Relaxed crystal structures

MgNb4O10 (P1), relaxed in r2SCAN:
{"group": "P1", "cell": {"a": 5.038, "b": 5.61, "c": 6.911, "alpha": 76.67, "beta": 69.39, "gamma": 89.98}, "sites": [["Mg", "1a", 0, 0, 0], ["Nb", "1a", 0.1624, 0.4444, 0.6218], ["Nb", "1a", 0.3572, 0.8452, 0.2809], ["Nb", "1a", 0.6346, 0.9199, 0.684], ["Nb", "1a", 0.8948, 0.38, 0.2149], ["O", "1a", 0.0096, 0.7982, 0.5476], ["O", "1a", 0.101, 0.6856, 0.1512], ["O", "1a", 0.1841, 0.1488, 0.1716], ["O", "1a", 0.317, 0.1248, 0.7224], ["O", "1a", 0.4196, 0.6422, 0.7136], ["O", "1a", 0.5061, 0.4946, 0.3415], ["O", "1a", 0.637, 0.0176, 0.3367], ["O", "1a", 0.6574, 0.8925, 0.9546], ["O", "1a", 0.8967, 0.285, 0.5333], ["O", "1a", 0.8963, 0.3745, 0.9436]]}

SrTa4O10 (P1), relaxed in r2SCAN:
{"group": "P1", "cell": {"a": 5.327, "b": 5.624, "c": 6.882, "alpha": 81.24, "beta": 68.21, "gamma": 90.41}, "sites": [["Sr", "1a", 0, 0, 0], ["Ta", "1a", 0.1605, 0.5593, 0.6624], ["Ta", "1a", 0.3246, 0.9452, 0.3385], ["Ta", "1a", 0.6229, 1.0527, 0.7123], ["Ta", "1a", 0.868, 0.4502, 0.2805], ["O", "1a", -0.0143, 0.9085, 0.6259], ["O", "1a", 0.0863, 0.7255, 0.2635], ["O", "1a", 0.1412, 0.2178, 0.2433], ["O", "1a", 0.3447, 0.2779, 0.7387], ["O", "1a", 0.3867, 0.7859, 0.7457], ["O", "1a", 0.5069, 0.6044, 0.3847], ["O", "1a", 0.6206, 0.1191, 0.3839], ["O", "1a", 0.5531, 0.9986, 1.0072], ["O", "1a", 0.8812, 0.3769, 0.603], ["O", "1a", 0.918, 0.5083, 0.9911]]}

CaNb4O10 (P1), relaxed in r2SCAN:
{"group": "P1", "cell": {"a": 5.251, "b": 5.575, "c": 6.965, "alpha": 81.23, "beta": 66.98, "gamma": 89.79}, "sites": [["Ca", "1a", 0, 0, 0], ["Nb", "1a", 0.1287, 0.5438, 0.7255], ["Nb", "1a", 0.3335, 0.945, 0.2759], ["Nb", "1a", 0.6549, 1.049, 0.6606], ["Nb", "1a", 0.8085, 0.4379, 0.3321], ["O", "1a", -0.0077, 0.8774, 0.6052], ["O", "1a", 0.0787, 0.7226, 0.2418], ["O", "1a", 0.1343, 0.2099, 0.2347], ["O", "1a", 0.3245, 0.2639, 0.7483], ["O", "1a", 0.3565, 0.7814, 0.7691], ["O", "1a", 0.4721, 0.6121, 0.4009], ["O", "1a", 0.6051, 0.0828, 0.3758], ["O", "1a", 0.5814, 0.9915, 0.9899], ["O", "1a", 0.8788, 0.394, 0.6047], ["O", "1a", 0.8802, 0.4844, 1.0061]]}

SrNb4O10 (P1), relaxed in r2SCAN:
{"group": "P1", "cell": {"a": 5.331, "b": 5.632, "c": 6.916, "alpha": 81.29, "beta": 67.99, "gamma": 89.8}, "sites": [["Sr", "1a", 0, 0, 0], ["Nb", "1a", 0.1573, 0.5543, 0.6581], ["Nb", "1a", 0.327, 0.9461, 0.3411], ["Nb", "1a", 0.6198, 1.0459, 0.7149], ["Nb", "1a", 0.8714, 0.4522, 0.277], ["O", "1a", -0.0112, 0.9063, 0.6258], ["O", "1a", 0.0815, 0.7238, 0.2657], ["O", "1a", 0.1397, 0.2155, 0.2431], ["O", "1a", 0.3466, 0.2771, 0.739], ["O", "1a", 0.3897, 0.786, 0.743], ["O", "1a", 0.5022, 0.6027, 0.385], ["O", "1a", 0.6186, 0.1172, 0.3795], ["O", "1a", 0.5525, 0.9952, 1.0063], ["O", "1a", 0.8853, 0.3746, 0.6056], ["O", "1a", 0.9188, 0.5074, 0.9922]]}

CaTa4O10 (P1), relaxed in r2SCAN:
{"group": "P1", "cell": {"a": 5.249, "b": 5.573, "c": 6.958, "alpha": 80.79, "beta": 66.61, "gamma": 89.3}, "sites": [["Ca", "1a", 0, 0, 0], ["Ta", "1a", 0.1302, 0.5446, 0.7207], ["Ta", "1a", 0.3348, 0.9372, 0.2775], ["Ta", "1a", 0.6518, 1.0492, 0.6614], ["Ta", "1a", 0.8169, 0.4317, 0.3271], ["O", "1a", -0.0015, 0.8745, 0.6001], ["O", "1a", 0.0787, 0.7205, 0.2405], ["O", "1a", 0.1357, 0.2091, 0.2325], ["O", "1a", 0.3276, 0.2616, 0.7478], ["O", "1a", 0.3588, 0.779, 0.767], ["O", "1a", 0.4689, 0.6095, 0.401], ["O", "1a", 0.6046, 0.0796, 0.3736], ["O", "1a", 0.5834, 0.9884, 0.9872], ["O", "1a", 0.8832, 0.392, 0.6042], ["O", "1a", 0.8801, 0.4807, 1.0061]]}

BaNb4O10 (P1), relaxed in r2SCAN:
{"group": "P1", "cell": {"a": 5.699, "b": 5.679, "c": 6.667, "alpha": 76.43, "beta": 75.63, "gamma": 87.71}, "sites": [["Ba", "1a", 0, 0, 0], ["Nb", "1a", 0.1033, 0.5734, 0.6576], ["Nb", "1a", 0.3911, 0.9188, 0.3397], ["Nb", "1a", 0.592, 0.0558, 0.7007], ["Nb", "1a", 0.8983, 0.4303, 0.3], ["O", "1a", 0.8325, 0.8233, 0.694], ["O", "1a", 0.1501, 0.6578, 0.3249], ["O", "1a", 0.1619, 0.1562, 0.3138], ["O", "1a", 0.3211, 0.3256, 0.682], ["O", "1a", 0.3307, 0.8441, 0.6749], ["O", "1a", 0.6687, 0.6769, 0.3102], ["O", "1a", 0.6662, 0.1554, 0.355], ["O", "1a", 0.5014, 1.0037, -0.0024], ["O", "1a", 0.8348, 0.3262, 0.6416], ["O", "1a", 0.991, 0.4882, 1.0023]]}
